Relaxed structures: Pmmn Cu3Ge(001) on Pnma BaCu2Se2(100)

2 cells of Cu3Ge(001) on 1 of BaCu2Se2(100), with [100] along [010]; the film is strained by +3.0% and +0.4% in the plane and −1.7% along its normal. The learned potential PET-MAD placed the film on the substrate, for up to three pairs of terminations. DFT then relaxed up to 6 Å on each side of the interface, with the rest of the substrate held and the rest of the film rigid, and the same atoms of each slab alone.

The interface (10 Ba, 56 Cu, 12 Ge and 20 Se atoms), relaxed in r2SCAN+rVV10:
98
Lattice="4.1754 0 0 0 10.7516 0 0 0 50.4" pbc="T T F"
Se 3.13 4.969 7.335
Ba 1.041 7.089 8.168
Ba 3.131 2.05 8.446
Se 1.044 10.358 8.9
Cu 3.12 4.954 9.764
Cu 3.131 9.573 9.966
Se 1.044 3.571 10.467
Se 3.131 7.217 10.788
Cu 1.043 1.117 11.052
Cu 1.039 5.888 11.361
Se 3.13 0.394 12.066
Ba 1.044 8.845 12.877
Ba 3.131 3.469 13.04
Se 1.044 5.796 13.822
Cu 3.131 0.466 14.597
Cu 3.131 6.573 14.813
Se 1.044 1.822 15.13
Se 3.131 8.93 15.542
Cu 1.044 4.179 15.859
Cu 1.044 10.286 16.075
Se 3.131 4.955 16.85
Ba 1.044 7.282 17.632
Ba 3.131 1.906 17.795
Se 1.044 10.331 18.577
Cu 3.131 4.91 19.352
Cu 3.131 9.554 19.568
Se 1.044 3.554 19.885
Se 3.131 7.198 20.297
Cu 1.044 1.197 20.615
Cu 1.044 5.842 20.831
Se 3.131 0.42 21.605
Ba 1.044 8.845 22.387
Ba 3.131 3.469 22.551
Se 1.044 5.796 23.333
Cu 3.131 0.466 24.107
Cu 3.131 6.573 24.323
Se 1.044 1.822 24.641
Se 3.131 8.93 25.053
Cu 1.045 4.165 25.371
Cu 1.044 10.279 25.598
Se 3.132 4.944 26.307
Ba 1.046 7.228 27.049
Ba 3.132 1.884 27.226
Se 1.044 10.28 28.191
Se 1.044 3.39 29.161
Cu 3.134 4.619 29.352
Cu 3.132 10.076 29.468
Se 3.137 7.19 29.565
Cu 1.052 1.022 30.166
Cu 1.051 5.876 30.289
Cu 3.143 0.571 31.629
Cu 3.15 3.186 31.634
Cu 3.144 8.629 31.58
Cu 3.142 5.863 31.719
Ge 1.056 9.954 32.103
Cu 1.06 1.898 32.396
Ge 1.058 4.538 32.405
Cu 1.056 7.308 32.417
Cu 3.145 9.911 33.807
Ge 3.146 1.853 33.883
Cu 3.146 4.574 33.887
Ge 3.145 7.266 33.886
Cu 1.058 0.469 34.513
Cu 1.058 3.187 34.578
Cu 1.058 5.902 34.59
Cu 1.058 8.598 34.593
Cu 3.146 8.592 36.044
Cu 3.146 0.494 36.057
Cu 3.146 3.194 36.053
Cu 3.146 5.913 36.076
Ge 1.058 4.54 36.734
Ge 1.058 9.915 36.734
Cu 1.059 1.852 36.791
Cu 1.059 7.228 36.791
Ge 3.146 1.852 38.32
Cu 3.147 4.54 38.262
Ge 3.146 7.228 38.32
Cu 3.147 9.916 38.262
Cu 1.058 0.501 38.937
Cu 1.057 3.203 38.938
Cu 1.058 5.877 38.937
Cu 1.057 8.579 38.938
Cu 3.144 0.525 40.487
Cu 3.143 3.179 40.488
Cu 3.144 5.9 40.487
Cu 3.143 8.554 40.488
Cu 1.057 1.852 41.056
Ge 1.059 4.539 41.064
Cu 1.057 7.227 41.056
Ge 1.059 9.915 41.064
Cu 3.148 4.541 42.695
Cu 3.148 9.916 42.695
Ge 3.147 1.853 42.851
Ge 3.147 7.228 42.851
Cu 1.06 0.514 43.16
Cu 1.059 3.189 43.16
Cu 1.06 5.89 43.16
Cu 1.059 8.565 43.16

The strained slab of Pmmn Cu3Ge(001) alone (36 Cu and 12 Ge atoms), relaxed in r2SCAN+rVV10:
48
Lattice="4.1754 0 0 0 10.7516 0 0 0 25.6" pbc="T T F"
Cu 3.145 0.513 7.133
Cu 3.146 3.208 7.132
Cu 3.146 5.889 7.131
Cu 3.146 8.584 7.133
Ge 1.058 4.549 7.433
Ge 1.058 9.924 7.432
Cu 1.058 1.861 7.599
Cu 1.059 7.237 7.598
Ge 3.147 1.861 9.217
Cu 3.147 4.549 9.242
Ge 3.147 7.237 9.216
Cu 3.148 9.925 9.244
Cu 1.06 0.497 9.82
Cu 1.06 3.224 9.82
Cu 1.059 5.874 9.82
Cu 1.06 8.599 9.821
Cu 3.147 0.522 11.373
Cu 3.148 3.201 11.373
Cu 3.147 5.897 11.373
Cu 3.147 8.575 11.373
Ge 1.06 4.549 12.01
Ge 1.06 9.925 12.01
Cu 1.06 1.861 12.067
Cu 1.06 7.237 12.067
Cu 3.148 4.549 13.537
Cu 3.148 9.925 13.537
Ge 3.148 1.861 13.595
Ge 3.148 7.237 13.595
Cu 1.06 0.51 14.212
Cu 1.059 3.212 14.213
Cu 1.06 5.886 14.212
Cu 1.059 8.588 14.213
Cu 3.146 0.534 15.763
Cu 3.145 3.188 15.763
Cu 3.146 5.91 15.763
Cu 3.145 8.564 15.763
Cu 1.058 1.861 16.331
Ge 1.061 4.548 16.34
Cu 1.058 7.237 16.331
Ge 1.061 9.924 16.34
Cu 3.15 4.55 17.97
Cu 3.15 9.926 17.97
Ge 3.148 1.862 18.127
Ge 3.148 7.238 18.127
Cu 1.061 0.523 18.435
Cu 1.06 3.198 18.435
Cu 1.061 5.899 18.435
Cu 1.06 8.574 18.435

The interface (10 Ba, 56 Cu, 12 Ge and 20 Se atoms), relaxed in r2SCAN+rVV10:
98
Lattice="4.1754 0 0 0 10.7516 0 0 0 50.4" pbc="T T F"
Se 3.13 4.969 7.184
Ba 1.041 7.089 8.017
Ba 3.131 2.05 8.294
Se 1.044 10.358 8.749
Cu 3.12 4.954 9.613
Cu 3.131 9.573 9.814
Se 1.044 3.571 10.316
Se 3.131 7.217 10.636
Cu 1.043 1.117 10.901
Cu 1.039 5.888 11.21
Se 3.13 0.394 11.914
Ba 1.044 8.845 12.725
Ba 3.131 3.469 12.889
Se 1.044 5.796 13.671
Cu 3.131 0.466 14.445
Cu 3.131 6.573 14.661
Se 1.044 1.822 14.979
Se 3.131 8.93 15.391
Cu 1.044 4.179 15.708
Cu 1.044 10.286 15.924
Se 3.131 4.955 16.699
Ba 1.044 7.282 17.481
Ba 3.131 1.906 17.644
Se 1.044 10.331 18.426
Cu 3.131 4.91 19.201
Cu 3.131 9.554 19.417
Se 1.044 3.554 19.734
Se 3.131 7.198 20.146
Cu 1.044 1.197 20.463
Cu 1.044 5.842 20.679
Se 3.131 0.42 21.454
Ba 1.044 8.845 22.236
Ba 3.131 3.469 22.399
Se 1.044 5.796 23.181
Cu 3.131 0.466 23.956
Cu 3.131 6.573 24.172
Se 1.044 1.822 24.489
Se 3.131 8.93 24.901
Cu 1.045 4.149 25.187
Cu 1.043 10.293 25.515
Se 3.133 4.935 26.074
Ba 1.046 7.206 26.881
Ba 3.132 1.934 27.12
Se 1.042 10.316 28.177
Se 1.045 3.457 29.053
Se 3.136 7.114 29.332
Cu 3.133 4.623 29.57
Cu 3.129 10.166 29.574
Cu 1.052 1.136 30.111
Cu 1.05 6.14 30.24
Cu 3.142 0.97 31.621
Cu 3.14 6.255 31.688
Ge 3.142 3.614 31.824
Ge 3.144 9.034 31.771
Cu 1.056 10.365 32.195
Cu 1.055 2.256 32.321
Cu 1.054 7.687 32.325
Cu 1.054 4.955 32.436
Cu 3.143 7.661 33.841
Cu 3.144 2.285 33.905
Cu 3.143 5.012 33.937
Cu 3.144 10.4 33.897
Ge 1.057 0.937 34.483
Ge 1.056 6.365 34.535
Cu 1.057 9.055 34.533
Cu 1.056 3.626 34.569
Cu 3.145 0.968 36.092
Ge 3.144 3.651 36.127
Cu 3.145 6.368 36.09
Ge 3.145 9.04 36.106
Cu 1.058 2.325 36.803
Cu 1.056 5.004 36.805
Cu 1.058 7.701 36.803
Cu 1.056 10.38 36.805
Cu 3.146 2.315 38.274
Cu 3.144 5.014 38.277
Cu 3.146 7.69 38.274
Cu 3.144 10.39 38.277
Ge 1.058 0.976 38.889
Ge 1.058 6.352 38.889
Cu 1.057 3.665 38.996
Cu 1.057 9.041 38.996
Cu 3.142 0.98 40.451
Ge 3.146 3.666 40.525
Cu 3.142 6.356 40.451
Ge 3.146 9.041 40.525
Cu 1.056 2.283 41.11
Cu 1.056 5.049 41.112
Cu 1.056 7.659 41.11
Cu 1.056 10.424 41.112
Cu 3.145 2.285 42.678
Cu 3.143 5.048 42.677
Cu 3.145 7.661 42.678
Cu 3.143 10.424 42.677
Cu 1.057 3.664 43.181
Cu 1.057 9.04 43.181
Ge 1.055 0.978 43.29
Ge 1.055 6.354 43.29

The strained slab of Pmmn Cu3Ge(001) alone (36 Cu and 12 Ge atoms), relaxed in r2SCAN+rVV10:
48
Lattice="4.1754 0 0 0 10.7516 0 0 0 25.6" pbc="T T F"
Ge 3.144 3.686 6.997
Ge 3.144 9.062 6.997
Cu 3.144 0.998 7.114
Cu 3.144 6.373 7.114
Cu 1.056 2.386 7.617
Cu 1.057 4.986 7.617
Cu 1.056 7.761 7.617
Cu 1.057 10.362 7.617
Cu 3.144 2.375 9.184
Cu 3.144 4.997 9.184
Cu 3.144 7.751 9.184
Cu 3.144 10.372 9.184
Ge 1.057 0.998 9.728
Ge 1.057 6.374 9.728
Cu 1.057 3.687 9.861
Cu 1.057 9.062 9.861
Cu 3.145 0.997 11.332
Cu 3.145 6.373 11.332
Ge 3.145 3.686 11.423
Ge 3.145 9.061 11.423
Cu 1.058 2.345 12.067
Cu 1.056 5.025 12.068
Cu 1.058 7.721 12.067
Cu 1.056 10.4 12.068
Cu 3.146 2.335 13.537
Cu 3.144 5.035 13.54
Cu 3.146 7.711 13.537
Cu 3.144 10.411 13.54
Ge 1.058 0.997 14.152
Ge 1.058 6.373 14.152
Cu 1.057 3.686 14.259
Cu 1.057 9.061 14.259
Cu 3.142 1 15.714
Cu 3.142 6.376 15.714
Ge 3.146 3.686 15.788
Ge 3.146 9.062 15.788
Cu 1.056 2.303 16.373
Cu 1.056 5.069 16.376
Cu 1.056 7.679 16.373
Cu 1.056 10.445 16.376
Cu 3.145 2.305 17.941
Cu 3.143 5.069 17.94
Cu 3.145 7.681 17.941
Cu 3.143 10.445 17.94
Cu 1.057 3.684 18.444
Cu 1.057 9.06 18.444
Ge 1.055 0.999 18.553
Ge 1.055 6.374 18.553

The interface (10 Ba, 56 Cu, 12 Ge and 20 Se atoms), relaxed in r2SCAN+rVV10:
98
Lattice="4.1754 0 0 0 10.7516 0 0 0 50.4" pbc="T T F"
Cu 3.131 0.571 7.244
Se 1.043 1.733 7.338
Cu 3.126 6.702 7.624
Se 3.131 8.948 7.806
Cu 1.044 3.889 8.306
Cu 1.043 10.225 8.394
Se 3.131 4.876 8.975
Ba 1.04 7.314 10.008
Ba 3.131 1.835 10.135
Se 1.044 10.33 10.916
Cu 3.128 4.884 11.654
Cu 3.131 9.554 11.86
Se 1.044 3.554 12.177
Se 3.131 7.198 12.589
Cu 1.044 1.197 12.906
Cu 1.044 5.842 13.123
Se 3.131 0.42 13.897
Ba 1.044 8.845 14.679
Ba 3.131 3.469 14.842
Se 1.044 5.796 15.624
Cu 3.131 0.466 16.399
Cu 3.131 6.573 16.615
Se 1.044 1.822 16.933
Se 3.131 8.93 17.344
Cu 1.044 4.179 17.662
Cu 1.044 10.286 17.878
Se 3.131 4.955 18.652
Ba 1.044 7.282 19.434
Ba 3.131 1.906 19.598
Se 1.044 10.331 20.38
Cu 3.131 4.91 21.154
Cu 3.131 9.554 21.37
Se 1.044 3.554 21.688
Se 3.131 7.198 22.1
Cu 1.044 1.197 22.417
Cu 1.044 5.842 22.633
Se 3.131 0.42 23.408
Ba 1.044 8.845 24.19
Ba 3.132 3.498 24.343
Se 1.044 5.83 25.117
Cu 3.132 0.434 25.867
Cu 3.132 6.551 26.19
Se 1.045 1.832 26.382
Se 3.132 8.952 26.921
Cu 1.045 4.23 27.155
Cu 1.045 10.284 27.352
Se 3.133 4.988 28.166
Ba 3.133 1.93 28.896
Ba 1.045 7.28 29.028
Se 1.046 10.463 29.965
Cu 3.134 10.234 31.419
Ge 3.133 7.594 31.702
Cu 3.134 5.092 31.776
Ge 3.134 2.576 31.94
Cu 1.046 1.111 32.15
Cu 1.046 3.764 32.339
Cu 1.046 8.992 32.284
Cu 1.046 6.427 32.388
Cu 3.133 0.92 33.695
Cu 3.134 9.093 33.735
Cu 3.134 6.462 33.938
Cu 3.133 3.774 34.017
Ge 1.046 10.444 34.418
Cu 1.046 2.314 34.485
Ge 1.046 5.091 34.494
Cu 1.046 7.81 34.563
Cu 3.133 10.455 35.969
Ge 3.133 2.365 36.092
Cu 3.133 5.113 36.074
Ge 3.133 7.801 36.095
Cu 1.046 1.062 36.752
Cu 1.045 3.741 36.753
Cu 1.046 6.437 36.752
Cu 1.045 9.117 36.753
Cu 3.134 1.051 38.223
Cu 3.132 3.751 38.225
Cu 3.134 6.427 38.223
Cu 3.132 9.127 38.225
Ge 1.047 5.089 38.838
Ge 1.047 10.464 38.838
Cu 1.046 2.402 38.944
Cu 1.046 7.777 38.944
Cu 3.131 5.092 40.4
Cu 3.131 10.468 40.4
Ge 3.134 2.402 40.474
Ge 3.134 7.778 40.474
Cu 1.045 1.019 41.059
Cu 1.045 3.785 41.061
Cu 1.045 6.395 41.059
Cu 1.045 9.161 41.061
Cu 3.134 1.021 42.627
Cu 3.132 3.785 42.626
Cu 3.134 6.397 42.627
Cu 3.132 9.161 42.626
Cu 1.046 2.4 43.129
Cu 1.046 7.776 43.129
Ge 1.044 5.09 43.239
Ge 1.044 10.466 43.239
